Relaxed structures from a DFT study of the Frank partial of interstitial type in BP (F-43m)

They can include metastable forms and reference structures, such as a clean host or a free molecule. Learned potentials proposed many of the starting structures, and made any amorphous part.

A clean dipole's atoms and cell (156 B and 156 P atoms, net moment 1 μB), relaxed in r2SCAN:
312
Lattice="16.7465 -16.9827 0.02 16.904 16.9827 -0.0536 0 0 6.4152" pbc="T T T"
B 21.178 -10.372 0.01
P 21.209 -8.418 0.032
P 15.591 -8.201 0.012
B 11.822 -7.701 0.007
B 17.471 -7.566 0.023
P 11.825 -5.699 0.028
P 17.496 -5.601 0.046
B 13.699 -4.956 0.041
P 8.072 -3.526 0.003
P 13.804 5.03 0.035
P 19.497 4.968 0.014
P 8.175 5.508 0.045
B 15.703 5.613 0.021
B 21.365 5.709 -0.007
B 10.065 5.981 0.043
P 15.712 7.575 -0.006
P 21.354 7.705 -0.032
P 10.077 7.968 0.03
B 17.585 8.204 -0.021
B 11.974 8.428 0.005
P 11.992 10.377 -0.02
B 23.105 -7.954 0.052
P 23.129 -5.962 0.066
B 25.011 -5.49 0.072
B 19.4 -5.01 0.059
P 25.063 -3.482 0.1
P 13.708 -2.96 0.068
P 19.445 -3.02 0.083
B 9.873 -2.404 0.072
B 21.36 -2.421 0.108
B 15.623 -2.296 0.072
P 15.671 -0.308 0.095
B 17.578 0.325 0.099
B 11.908 0.415 0.144
P 17.598 2.313 0.06
P 23.337 2.42 0.052
P 11.873 2.456 0.084
B 13.78 3.043 0.064
B 19.504 2.974 0.052
B 8.135 3.503 0.064
P 21.38 -0.386 0.173
P 10.019 -0.178 0.218
B 23.285 0.252 0.303
B 26.252 1.1 1.145
P 6.711 -1.286 1.378
B 28.187 -0.931 1.435
P 4.928 0.909 1.443
P 28.127 0.924 1.408
P 16.463 -16.012 1.528
B 29.778 -3.526 1.549
P 29.914 -1.609 1.483
B 4.883 -0.95 1.465
B 3.193 1.606 1.489
B 31.586 1.628 1.465
P 26.096 3.015 1.457
B 27.874 3.986 1.496
B 24.129 6.042 1.535
P 24.132 8.022 1.542
P 20.373 10.25 1.547
B 22.204 11.042 1.535
P 16.644 12.736 1.523
B 18.46 13.396 1.511
P 18.395 15.351 1.464
B 16.625 16.016 1.469
P 20.126 -13.462 1.57
P 14.671 -13.402 1.557
B 16.495 -12.735 1.568
P 10.943 -11.071 1.575
P 22.09 -11.092 1.612
P 16.508 -10.797 1.591
B 12.778 -10.259 1.586
B 18.373 -10.186 1.601
P 12.779 -8.296 1.608
P 18.4 -8.239 1.624
B 9.047 -8.029 1.597
B 20.295 -7.694 1.638
B 14.643 -7.57 1.619
P 9.056 -6.047 1.604
P 14.654 -5.595 1.642
B 10.862 -5.092 1.635
P 5.24 -4.025 1.571
P 27.876 -3.956 1.567
B 7.033 -3.145 1.602
B 22.357 3.053 1.646
B 5.292 3.962 1.564
P 16.65 4.951 1.628
P 22.328 5.1 1.598
B 18.539 5.604 1.614
B 12.875 5.74 1.635
B 7.256 6.283 1.637
P 18.535 7.575 1.586
P 12.891 7.709 1.611
B 14.782 8.246 1.594
B 20.394 8.294 1.569
B 9.161 8.729 1.637
P 14.793 10.189 1.567
B 16.65 10.798 1.553
B 11.086 11.098 1.582
P 24.021 -8.716 1.657
P 25.923 -6.27 1.66
P 20.329 -5.716 1.66
B 22.229 -5.186 1.675
B 16.55 -4.939 1.652
P 22.287 -3.16 1.704
P 10.845 -3.032 1.669
P 16.579 -2.96 1.674
B 24.197 -2.631 1.747
B 12.752 -2.296 1.676
B 18.497 -2.334 1.688
P 12.828 -0.279 1.729
P 18.531 -0.341 1.712
B 20.436 0.304 1.748
B 14.723 0.359 1.702
P 20.467 2.321 1.663
P 14.729 2.353 1.671
P 9.046 2.694 1.702
B 16.639 2.974 1.659
B 10.947 3.212 1.68
P 10.979 5.22 1.65
B 9.129 0.66 1.867
P 24.207 -0.532 1.973
P 7.43 0.107 2.836
B 25.903 0.2 2.757
P 27.198 -1.319 3.041
B 5.904 1.343 3.034
B 28.948 1.587 3.017
B 17.318 -15.352 3.132
P 4.093 -1.608 3.087
B 2.322 -0.966 3.112
B 30.762 -0.96 3.084
P 2.339 0.958 3.098
P 30.737 0.963 3.064
B 25.111 3.509 3.097
P 28.856 3.489 3.094
P 25.078 5.495 3.125
B 26.892 6.441 3.129
B 23.184 8.57 3.149
P 23.177 10.533 3.141
B 19.415 10.833 3.147
P 13.912 12.784 3.136
P 19.372 12.76 3.121
B 15.75 13.398 3.123
P 15.779 15.355 3.077
P 17.39 -13.398 3.168
B 13.758 -12.768 3.163
B 19.238 -12.785 3.177
P 19.284 -10.863 3.202
P 13.736 -10.84 3.187
B 21.178 -10.372 3.218
B 15.582 -10.152 3.197
P 9.994 -8.577 3.2
P 21.209 -8.418 3.239
P 15.591 -8.201 3.22
B 11.822 -7.701 3.214
B 17.471 -7.566 3.231
P 11.825 -5.699 3.236
B 8.104 -5.513 3.203
B 13.699 -4.956 3.249
B 4.266 -3.51 3.164
P 8.073 -3.526 3.211
B 26.98 -3.228 3.166
P 6.197 3.233 3.164
P 13.804 5.03 3.243
P 19.497 4.968 3.222
B 15.703 5.613 3.228
B 21.365 5.709 3.2
P 15.711 7.575 3.201
P 21.354 7.705 3.175
P 10.077 7.968 3.238
B 17.585 8.204 3.187
B 11.974 8.428 3.212
P 17.576 10.153 3.16
P 11.992 10.377 3.188
B 13.884 10.864 3.168
B 23.105 -7.954 3.26
P 23.129 -5.962 3.274
P 17.496 -5.601 3.253
B 25.011 -5.49 3.279
B 19.4 -5.01 3.266
P 25.063 -3.482 3.308
P 13.708 -2.96 3.275
P 19.445 -3.02 3.291
B 9.873 -2.404 3.279
B 21.36 -2.421 3.315
B 15.623 -2.296 3.28
P 15.671 -0.308 3.303
B 17.578 0.325 3.306
P 17.598 2.313 3.267
P 23.337 2.42 3.259
P 11.873 2.456 3.292
B 13.78 3.043 3.271
B 19.504 2.974 3.259
B 8.135 3.503 3.272
P 8.175 5.508 3.253
B 10.065 5.981 3.25
P 21.38 -0.386 3.38
P 10.019 -0.178 3.426
B 11.908 0.415 3.351
B 23.285 0.252 3.511
B 26.252 1.1 4.353
P 6.711 -1.286 4.586
B 28.187 -0.931 4.642
P 28.128 0.924 4.616
P 16.463 -16.012 4.736
P 29.914 -1.609 4.691
B 4.883 -0.95 4.673
P 4.928 0.909 4.65
B 3.193 1.606 4.697
B 31.586 1.628 4.672
P 26.096 3.015 4.665
B 27.874 3.986 4.703
B 24.129 6.042 4.742
P 24.132 8.022 4.749
B 22.204 11.042 4.742
P 16.644 12.736 4.731
B 18.46 13.396 4.719
P 18.394 15.351 4.671
B 16.625 16.016 4.676
P 20.126 -13.462 4.778
P 14.671 -13.402 4.764
B 16.495 -12.735 4.775
P 10.943 -11.071 4.782
P 22.09 -11.092 4.82
P 16.508 -10.797 4.798
B 12.778 -10.259 4.794
B 18.373 -10.186 4.809
P 12.779 -8.296 4.815
P 18.4 -8.239 4.832
B 9.047 -8.029 4.805
B 20.295 -7.694 4.846
B 14.643 -7.57 4.827
P 9.056 -6.047 4.811
P 14.654 -5.595 4.849
B 10.862 -5.092 4.842
P 5.24 -4.025 4.778
P 27.876 -3.956 4.774
B 29.778 -3.526 4.757
B 7.033 -3.145 4.809
B 5.292 3.962 4.771
P 16.65 4.951 4.836
P 22.328 5.1 4.806
B 18.539 5.604 4.822
B 12.876 5.74 4.843
B 7.256 6.283 4.845
P 18.535 7.575 4.793
P 12.891 7.709 4.819
B 14.782 8.246 4.802
B 20.394 8.294 4.777
B 9.161 8.729 4.844
P 14.793 10.189 4.775
P 20.373 10.25 4.755
B 16.65 10.798 4.76
B 11.086 11.098 4.79
P 24.021 -8.716 4.865
P 25.923 -6.27 4.867
P 20.329 -5.716 4.867
B 22.229 -5.186 4.882
B 16.55 -4.939 4.86
P 22.287 -3.16 4.912
P 10.845 -3.032 4.876
P 16.579 -2.96 4.882
B 12.752 -2.296 4.884
B 18.497 -2.334 4.895
P 12.828 -0.279 4.936
P 18.531 -0.341 4.92
B 14.723 0.359 4.91
P 20.467 2.321 4.871
P 14.729 2.353 4.879
P 9.047 2.694 4.91
B 16.639 2.974 4.866
B 22.357 3.053 4.854
B 10.948 3.213 4.887
P 10.979 5.22 4.858
B 24.197 -2.631 4.954
B 20.436 0.304 4.956
B 9.129 0.66 5.074
P 24.207 -0.532 5.181
P 7.43 0.108 6.044
B 25.903 0.2 5.964
P 27.199 -1.319 6.249
B 5.904 1.343 6.241
B 28.948 1.587 6.225
B 17.318 -15.352 6.34
P 4.093 -1.608 6.294
B 2.322 -0.966 6.32
B 30.762 -0.96 6.292
P 2.339 0.958 6.305
P 30.737 0.963 6.271
B 25.111 3.509 6.304
P 28.856 3.489 6.301
P 25.078 5.495 6.332
B 26.892 6.441 6.337
P 23.177 10.533 6.349
P 13.912 12.784 6.344
P 19.372 12.76 6.328
B 15.75 13.398 6.33
P 15.779 15.355 6.284
P 17.39 -13.398 6.376
B 13.758 -12.768 6.371
B 19.238 -12.785 6.384
P 19.284 -10.863 6.41
P 13.736 -10.84 6.394
B 15.582 -10.152 6.405
P 9.994 -8.577 6.407
B 8.104 -5.513 6.411
B 4.266 -3.51 6.372
B 26.98 -3.228 6.374
P 6.197 3.233 6.372
B 23.184 8.57 6.356
P 17.576 10.153 6.368
B 19.415 10.833 6.355
B 13.884 10.864 6.376

A clean dipole's atoms and cell (156 B and 156 P atoms), relaxed in r2SCAN:
312
Lattice="16.7443 -16.9921 0.0338 16.9552 16.9921 0.0275 0 0 6.4152" pbc="T T T"
P 19.773 -10.878 0.05
P 14.22 -10.84 0.045
B 10.466 -10.545 0.03
B 21.669 -10.391 0.041
B 16.067 -10.158 0.044
P 6.739 -6.448 0.019
B 8.576 -5.511 0.017
B 4.734 -3.518 0.046
P 6.691 3.216 0.042
P 18.086 10.155 0.045
P 12.493 10.38 0.033
B 19.927 10.834 0.05
B 14.387 10.868 0.046
B 17.816 -15.364 0.118
P 17.882 -13.409 0.078
B 14.242 -12.768 0.07
B 19.73 -12.8 0.074
B 27.467 -3.225 0.126
P 4.56 -1.613 0.101
B 2.789 -0.973 0.089
P 2.833 0.951 0.097
P 29.386 3.51 0.101
P 14.42 12.79 0.075
P 19.889 12.762 0.071
B 16.261 13.403 0.078
P 16.303 15.362 0.116
B 31.287 -0.954 0.177
P 31.279 0.971 0.156
B 6.395 1.324 0.15
B 29.485 1.61 0.189
P 27.652 -1.311 0.339
P 7.933 0.086 0.316
B 26.277 -0.116 1.196
P 24.515 -0.648 1.402
B 9.616 0.654 1.424
B 24.617 -2.708 1.547
P 19.014 -0.35 1.536
P 13.32 -0.279 1.529
B 20.919 0.293 1.504
B 15.214 0.354 1.549
P 9.541 2.684 1.542
P 11.421 -11.065 1.645
P 22.582 -11.112 1.649
B 13.261 -10.259 1.644
B 18.86 -10.201 1.648
P 24.514 -8.733 1.614
P 13.256 -8.296 1.625
P 18.882 -8.256 1.627
B 9.517 -8.027 1.619
B 20.776 -7.719 1.62
B 15.124 -7.575 1.622
P 26.418 -6.283 1.616
P 9.527 -6.045 1.617
P 20.801 -5.747 1.6
P 15.133 -5.601 1.602
B 22.696 -5.228 1.593
B 11.338 -5.089 1.598
B 17.031 -4.948 1.597
P 5.71 -4.029 1.641
P 22.731 -3.222 1.566
B 7.503 -3.148 1.614
P 11.323 -3.029 1.572
P 17.059 -2.968 1.576
B 13.234 -2.297 1.57
B 18.978 -2.346 1.566
P 20.965 2.313 1.562
P 15.223 2.351 1.569
B 17.135 2.973 1.576
B 22.863 3.046 1.565
B 11.441 3.21 1.559
P 3.872 3.513 1.649
B 5.787 3.951 1.641
P 17.151 4.951 1.596
P 22.837 5.098 1.599
P 11.476 5.217 1.579
B 19.043 5.603 1.603
B 13.374 5.741 1.593
B 24.64 6.051 1.62
B 7.752 6.275 1.584
P 19.042 7.575 1.624
P 13.392 7.711 1.612
P 24.648 8.033 1.631
B 15.284 8.25 1.624
B 20.904 8.294 1.632
B 9.657 8.726 1.585
P 15.297 10.194 1.647
B 11.586 11.1 1.639
P 16.958 -16.023 1.718
B 15.186 -15.359 1.718
P 15.162 -13.405 1.679
B 16.985 -12.743 1.676
P 16.995 -10.806 1.652
P 28.378 -3.965 1.709
P 1.957 -1.638 1.69
B 5.347 -0.959 1.716
P 5.418 0.898 1.742
B 3.684 1.599 1.705
P 26.615 3.052 1.691
B 28.407 4.001 1.698
P 20.887 10.252 1.65
B 17.158 10.801 1.653
B 22.719 11.046 1.655
P 17.156 12.74 1.677
B 18.974 13.399 1.68
B 13.54 13.464 1.683
B 17.142 16.021 1.724
P 30.447 -1.61 1.783
P 7.174 -1.29 1.797
P 28.719 0.943 1.829
B 28.734 -0.917 1.877
B 26.855 1.185 1.991
B 23.684 0.203 3.015
P 21.817 -0.401 3.106
P 10.515 -0.167 3.058
B 12.405 0.412 3.118
B 10.458 -10.532 3.236
B 21.669 -10.391 3.249
P 10.464 -8.57 3.226
P 21.697 -8.438 3.228
P 16.074 -8.207 3.23
B 23.596 -7.973 3.217
B 12.298 -7.699 3.223
B 17.954 -7.579 3.226
P 6.742 -6.456 3.227
P 23.615 -5.984 3.203
P 12.301 -5.698 3.206
P 17.975 -5.614 3.206
B 8.577 -5.513 3.225
B 25.502 -5.507 3.205
B 14.178 -4.959 3.201
B 19.879 -5.029 3.199
P 8.545 -3.526 3.216
P 25.55 -3.503 3.18
P 14.189 -2.962 3.178
P 19.916 -3.038 3.176
B 10.355 -2.397 3.17
B 21.825 -2.447 3.16
B 16.106 -2.303 3.177
P 16.16 -0.313 3.155
B 18.067 0.318 3.151
P 18.094 2.309 3.175
P 23.828 2.418 3.164
P 12.367 2.454 3.158
B 14.275 3.043 3.174
B 20.005 2.97 3.176
P 6.691 3.216 3.25
B 8.632 3.494 3.17
B 25.59 3.584 3.228
P 14.303 5.03 3.194
P 20.003 4.966 3.202
P 8.671 5.499 3.181
P 25.577 5.541 3.236
B 16.203 5.615 3.203
B 21.876 5.704 3.211
B 10.561 5.978 3.185
P 16.215 7.577 3.224
P 21.868 7.703 3.232
P 10.574 7.965 3.193
B 18.091 8.206 3.231
B 12.472 8.43 3.219
B 23.701 8.569 3.244
P 12.492 10.382 3.243
B 17.806 -15.364 3.325
P 17.879 -13.409 3.286
B 14.254 -12.764 3.277
B 19.728 -12.8 3.282
P 19.772 -10.879 3.257
P 14.225 -10.838 3.252
B 16.07 -10.157 3.251
B 4.733 -3.516 3.253
B 27.476 -3.233 3.311
P 4.56 -1.612 3.307
B 2.79 -0.973 3.295
P 2.827 0.952 3.303
P 29.411 3.505 3.306
P 18.086 10.155 3.253
B 19.927 10.835 3.257
B 14.386 10.87 3.256
P 14.419 12.792 3.286
P 19.889 12.763 3.278
B 16.261 13.401 3.288
P 16.294 15.359 3.334
B 31.272 -0.959 3.395
P 31.326 0.966 3.365
B 6.396 1.324 3.358
B 29.57 1.604 3.383
P 27.748 -1.337 3.49
P 7.932 0.084 3.524
B 26.382 0.044 3.603
P 24.694 -0.563 4.505
B 26.993 1.305 4.46
B 9.615 0.654 4.632
B 24.68 -2.657 4.739
P 13.321 -0.279 4.736
B 20.899 0.291 4.725
P 11.428 -11.051 4.844
B 13.264 -10.253 4.849
P 24.513 -8.735 4.822
P 13.258 -8.293 4.831
P 18.885 -8.252 4.834
B 9.517 -8.029 4.83
B 20.782 -7.712 4.828
B 15.124 -7.574 4.829
P 26.415 -6.284 4.825
P 9.528 -6.046 4.826
P 20.811 -5.735 4.807
P 15.133 -5.6 4.809
B 22.714 -5.208 4.799
B 11.339 -5.09 4.807
B 17.029 -4.949 4.805
P 5.709 -4.029 4.847
P 22.765 -3.184 4.769
B 7.503 -3.148 4.821
P 11.323 -3.029 4.78
P 17.057 -2.969 4.784
B 13.235 -2.297 4.777
B 18.972 -2.347 4.776
P 19.004 -0.351 4.755
B 15.215 0.355 4.756
P 20.962 2.311 4.777
P 15.223 2.351 4.775
P 9.54 2.684 4.75
B 17.135 2.973 4.782
B 22.863 3.04 4.783
P 26.626 3.113 4.802
B 11.44 3.21 4.767
B 5.787 3.95 4.849
P 17.151 4.951 4.803
P 22.837 5.096 4.816
P 11.476 5.217 4.787
B 19.043 5.603 4.809
B 13.374 5.741 4.801
B 24.641 6.049 4.849
B 7.752 6.274 4.791
P 19.042 7.575 4.831
P 13.392 7.71 4.819
B 15.284 8.249 4.831
B 20.904 8.294 4.838
B 9.656 8.725 4.793
P 16.96 -16.022 4.936
B 15.188 -15.359 4.941
P 15.162 -13.405 4.89
B 16.985 -12.742 4.886
P 22.582 -11.113 4.856
P 16.996 -10.805 4.861
B 18.862 -10.199 4.857
P 28.368 -3.955 4.92
P 1.962 -1.638 4.896
B 5.346 -0.96 4.923
P 5.418 0.897 4.949
B 3.684 1.598 4.91
P 3.872 3.512 4.856
B 28.422 4.023 4.887
P 24.648 8.031 4.855
P 15.298 10.193 4.854
P 20.887 10.252 4.856
B 17.158 10.801 4.861
B 22.719 11.046 4.861
B 11.581 11.105 4.85
P 17.157 12.739 4.886
B 18.975 13.398 4.888
B 13.531 13.468 4.895
B 17.15 16.023 4.93
P 30.408 -1.605 5.017
P 7.171 -1.291 5.005
P 28.732 0.934 4.996
B 28.664 -0.915 5.109
B 23.796 0.23 6.198
P 21.869 -0.4 6.288
P 10.515 -0.167 6.266
B 12.405 0.412 6.326
P 10.466 -8.577 6.435
P 21.697 -8.438 6.436
P 16.073 -8.207 6.437
B 23.595 -7.973 6.424
B 12.299 -7.702 6.431
B 17.954 -7.578 6.434
P 23.614 -5.983 6.41
P 12.301 -5.699 6.414
P 17.976 -5.613 6.412
B 25.499 -5.506 6.412
B 14.177 -4.96 6.409
B 19.881 -5.027 6.406
P 8.544 -3.524 6.423
P 25.543 -3.497 6.392
P 14.188 -2.963 6.386
P 19.922 -3.035 6.38
B 10.355 -2.396 6.377
B 21.837 -2.445 6.363
B 16.104 -2.303 6.385
P 16.156 -0.313 6.364
B 18.057 0.318 6.36
P 18.091 2.309 6.383
P 23.854 2.392 6.375
P 12.368 2.454 6.366
B 14.276 3.043 6.382
B 20 2.971 6.384
B 8.632 3.494 6.378
P 14.303 5.03 6.402
P 20 4.967 6.409
P 8.671 5.498 6.388
P 25.606 5.483 6.447
B 16.204 5.614 6.411
B 21.871 5.709 6.418
B 10.561 5.978 6.393
P 16.215 7.577 6.431
P 21.865 7.708 6.439
P 10.574 7.964 6.401
B 18.091 8.206 6.439
B 12.473 8.429 6.425
B 25.644 3.452 6.452
B 23.694 8.583 6.451

The stacking fault alone (7 B and 7 P atoms), relaxed in r2SCAN:
14
Lattice="2.7779 0 1.6038 0 18.3823 0 0 0 3.2076" pbc="T T T"
B 1.62 6.9 1.604
P 1.62 8.864 1.604
B 1.62 14.756 1.604
P 1.62 16.743 1.604
P 2.546 0.981 3.208
B 0.694 1.637 3.208
P 0.694 3.624 3.208
B 2.546 4.284 3.208
P 2.546 6.245 3.208
B 0.694 9.518 3.208
P 0.694 11.483 3.208
B 2.546 12.137 3.208
P 2.546 14.1 3.208
B 2.546 17.403 3.208

A clean dipole's atoms and cell (156 B and 156 P atoms, net moment 0.3 μB), relaxed in r2SCAN:
312
Lattice="16.7572 -16.9794 -0.0115 16.9006 16.9794 0.0489 0 0 6.4152" pbc="T T T"
B 19.713 -12.785 0.047
P 14.21 -10.853 0.034
P 19.758 -10.863 0.018
B 10.469 -10.547 0.041
B 16.055 -10.159 0.022
P 10.47 -8.582 0.021
B 12.298 -7.708 0.003
P 6.747 -6.455 0.025
B 8.575 -5.52 0.016
P 8.548 -3.532 0.012
P 6.662 3.238 0.05
B 14.354 10.863 0.047
B 17.797 -15.355 0.099
P 17.865 -13.401 0.057
B 14.229 -12.782 0.059
B 4.742 -3.514 0.062
B 27.462 -3.213 0.058
B 2.807 -0.968 0.12
B 31.26 -0.965 0.149
P 2.808 0.955 0.127
P 29.328 3.445 0.122
B 25.588 3.502 0.118
P 25.552 5.492 0.091
B 23.654 8.563 0.064
P 18.046 10.147 0.055
B 19.887 10.826 0.069
P 14.383 12.785 0.08
P 19.843 12.752 0.099
B 16.225 13.392 0.097
P 16.26 15.348 0.147
P 4.577 -1.612 0.151
P 27.742 -1.317 0.213
P 31.196 0.954 0.151
B 6.371 1.35 0.193
B 29.393 1.541 0.169
P 7.886 0.113 0.405
B 26.396 0.132 0.617
P 24.648 -0.553 1.223
B 9.598 0.656 1.305
B 22.701 -5.189 1.537
P 22.755 -3.167 1.504
P 11.318 -3.041 1.54
P 17.047 -2.965 1.534
B 24.663 -2.638 1.462
B 13.22 -2.302 1.53
B 18.963 -2.339 1.519
P 13.291 -0.284 1.469
P 18.991 -0.346 1.49
B 20.892 0.297 1.451
B 15.186 0.356 1.499
P 20.936 2.314 1.541
P 15.195 2.35 1.533
P 9.511 2.695 1.494
B 17.106 2.97 1.547
B 11.414 3.21 1.522
P 11.425 -11.09 1.647
P 22.566 -11.087 1.606
P 16.982 -10.803 1.63
B 13.255 -10.269 1.634
B 18.846 -10.189 1.618
P 24.499 -8.711 1.556
P 13.254 -8.306 1.61
P 18.874 -8.242 1.592
B 9.521 -8.032 1.621
B 20.768 -7.696 1.577
B 15.116 -7.576 1.597
P 26.403 -6.264 1.555
P 9.529 -6.051 1.615
P 20.801 -5.72 1.553
P 15.126 -5.602 1.571
B 11.335 -5.099 1.579
B 17.02 -4.944 1.56
B 7.51 -3.148 1.624
B 22.832 3.045 1.561
P 17.118 4.947 1.58
P 22.798 5.093 1.611
P 11.445 5.22 1.554
B 19.009 5.599 1.595
B 13.342 5.738 1.572
B 7.721 6.284 1.567
P 19.004 7.569 1.626
P 13.359 7.709 1.599
B 15.251 8.244 1.617
B 20.864 8.286 1.644
B 9.628 8.731 1.569
P 15.261 10.188 1.648
B 11.555 11.103 1.631
P 16.937 -16.015 1.701
P 15.142 -13.414 1.668
B 16.967 -12.74 1.656
P 5.714 -4.029 1.654
P 28.357 -3.945 1.661
P 1.973 -1.636 1.713
B 3.662 1.605 1.735
P 3.844 3.52 1.666
B 5.756 3.964 1.65
B 28.361 3.961 1.726
B 24.597 6.04 1.675
P 24.603 8.018 1.671
P 20.844 10.242 1.669
B 17.122 10.793 1.663
B 22.676 11.034 1.682
P 17.115 12.73 1.696
B 18.933 13.389 1.709
B 13.507 13.454 1.69
P 30.423 -1.61 1.759
B 5.368 -0.949 1.776
B 28.704 -0.933 1.821
P 5.396 0.91 1.786
P 28.656 0.925 1.847
B 32.053 1.615 1.758
P 26.585 2.988 1.753
B 17.105 16.008 1.756
P 7.198 -1.285 1.861
B 26.754 1.068 2.084
B 23.726 0.228 2.896
P 21.831 -0.392 3.024
P 10.483 -0.191 2.964
P 23.607 -5.959 3.146
B 25.491 -5.483 3.141
P 25.548 -3.474 3.112
P 14.178 -2.966 3.14
P 19.912 -3.025 3.125
B 10.344 -2.416 3.136
B 21.824 -2.428 3.099
B 16.091 -2.301 3.135
P 16.134 -0.312 3.107
B 18.04 0.32 3.105
B 12.37 0.412 3.05
P 18.065 2.309 3.145
P 12.339 2.454 3.117
B 14.247 3.041 3.14
B 8.6 3.505 3.137
P 14.21 -10.853 3.241
P 19.758 -10.863 3.225
B 10.469 -10.545 3.242
B 21.653 -10.369 3.208
B 16.055 -10.159 3.23
P 10.47 -8.581 3.225
P 21.685 -8.416 3.184
P 16.065 -8.208 3.204
B 23.582 -7.95 3.161
B 12.298 -7.707 3.21
B 17.943 -7.571 3.192
P 6.747 -6.455 3.233
P 12.299 -5.707 3.185
P 17.967 -5.606 3.167
B 8.575 -5.52 3.224
B 14.17 -4.961 3.171
B 19.87 -5.014 3.153
P 8.548 -3.532 3.22
P 23.806 2.407 3.157
B 19.973 2.969 3.154
P 14.271 5.028 3.171
P 19.966 4.962 3.195
P 8.642 5.51 3.158
B 16.171 5.61 3.187
B 21.836 5.702 3.218
B 10.531 5.982 3.162
P 16.18 7.571 3.217
P 21.825 7.697 3.245
P 10.544 7.97 3.176
B 18.055 8.199 3.233
B 12.442 8.429 3.205
P 12.461 10.38 3.233
B 17.795 -15.355 3.305
P 17.864 -13.401 3.264
B 14.23 -12.783 3.27
B 19.713 -12.785 3.254
B 4.742 -3.514 3.269
B 27.464 -3.206 3.271
B 2.806 -0.968 3.327
P 2.807 0.955 3.333
P 6.662 3.238 3.257
P 29.331 3.44 3.348
B 25.578 3.507 3.296
P 25.551 5.495 3.288
B 23.654 8.562 3.273
P 18.046 10.147 3.263
B 19.887 10.826 3.277
B 14.354 10.863 3.256
P 14.383 12.784 3.293
P 19.843 12.752 3.306
B 16.225 13.391 3.305
P 4.576 -1.612 3.358
P 27.736 -1.303 3.439
B 31.262 -0.964 3.365
P 31.205 0.956 3.37
B 6.371 1.35 3.401
P 16.261 15.348 3.358
B 29.401 1.534 3.54
P 7.887 0.113 3.612
B 26.364 0.147 3.633
P 24.646 -0.564 4.414
B 9.598 0.656 4.513
B 22.7 -5.19 4.744
P 22.754 -3.169 4.711
P 11.318 -3.041 4.747
P 17.047 -2.965 4.742
B 24.661 -2.641 4.667
B 13.22 -2.302 4.738
B 18.963 -2.339 4.727
P 13.291 -0.285 4.676
P 18.991 -0.346 4.7
B 20.893 0.297 4.661
B 15.186 0.356 4.707
P 20.934 2.314 4.75
P 15.195 2.35 4.741
P 9.511 2.696 4.701
B 11.414 3.21 4.73
P 22.565 -11.087 4.814
P 16.982 -10.803 4.837
B 13.26 -10.259 4.841
B 18.846 -10.188 4.826
P 24.499 -8.711 4.764
P 13.256 -8.3 4.817
P 18.874 -8.242 4.799
B 9.523 -8.036 4.829
B 20.768 -7.696 4.785
B 15.117 -7.574 4.805
P 26.403 -6.263 4.763
P 9.53 -6.054 4.822
P 20.8 -5.72 4.76
P 15.127 -5.601 4.779
B 11.335 -5.1 4.786
B 17.021 -4.943 4.768
B 7.51 -3.147 4.831
B 17.106 2.97 4.754
B 22.827 3.045 4.768
P 17.118 4.947 4.787
P 22.798 5.092 4.819
P 11.445 5.22 4.761
B 19.008 5.599 4.803
B 13.342 5.738 4.779
B 7.721 6.284 4.775
P 19.004 7.569 4.834
P 13.359 7.709 4.806
B 15.251 8.244 4.825
B 9.628 8.732 4.777
B 11.555 11.104 4.838
P 16.943 -16.015 4.91
B 15.161 -15.362 4.919
P 15.146 -13.413 4.876
B 16.97 -12.74 4.864
P 11.43 -11.06 4.854
P 5.714 -4.028 4.861
P 28.358 -3.945 4.866
P 1.975 -1.636 4.921
B 3.66 1.605 4.942
P 26.59 3.135 4.939
P 3.843 3.52 4.873
B 5.755 3.964 4.858
B 28.378 4.008 4.929
B 24.602 6.032 4.884
P 24.604 8.013 4.879
B 20.864 8.287 4.851
P 15.262 10.187 4.855
P 20.844 10.243 4.876
B 17.122 10.792 4.871
B 22.675 11.035 4.889
P 17.115 12.729 4.904
B 18.934 13.389 4.916
B 13.504 13.465 4.898
P 30.392 -1.592 4.966
B 5.368 -0.949 4.983
B 28.709 -0.816 5.027
P 5.395 0.91 4.993
B 28.809 0.886 5.036
B 17.108 16.008 4.964
P 7.198 -1.284 5.069
P 26.925 1.045 5.271
B 23.742 0.227 6.102
P 21.84 -0.391 6.232
P 10.483 -0.192 6.172
B 25.49 -5.483 6.349
P 25.544 -3.473 6.319
P 14.178 -2.966 6.348
P 19.913 -3.024 6.332
B 10.344 -2.416 6.344
B 21.827 -2.427 6.306
B 16.091 -2.301 6.343
P 16.133 -0.312 6.315
B 18.038 0.32 6.312
B 12.371 0.412 6.258
P 12.339 2.454 6.325
B 14.247 3.041 6.348
B 8.6 3.505 6.344
B 21.653 -10.369 6.416
P 21.685 -8.416 6.392
P 16.065 -8.208 6.412
B 23.582 -7.95 6.369
B 17.943 -7.57 6.4
P 23.606 -5.959 6.354
P 12.299 -5.707 6.394
P 17.968 -5.606 6.375
B 14.17 -4.961 6.379
B 19.871 -5.014 6.36
P 18.064 2.308 6.353
P 23.811 2.409 6.359
B 19.972 2.969 6.362
P 14.271 5.028 6.379
P 19.966 4.963 6.402
P 8.642 5.51 6.365
B 16.171 5.61 6.395
B 21.835 5.702 6.425
B 10.531 5.982 6.37
P 16.18 7.571 6.425
P 10.544 7.97 6.384
B 18.055 8.199 6.441
B 12.442 8.429 6.413
P 12.461 10.381 6.44
P 21.824 7.697 6.452
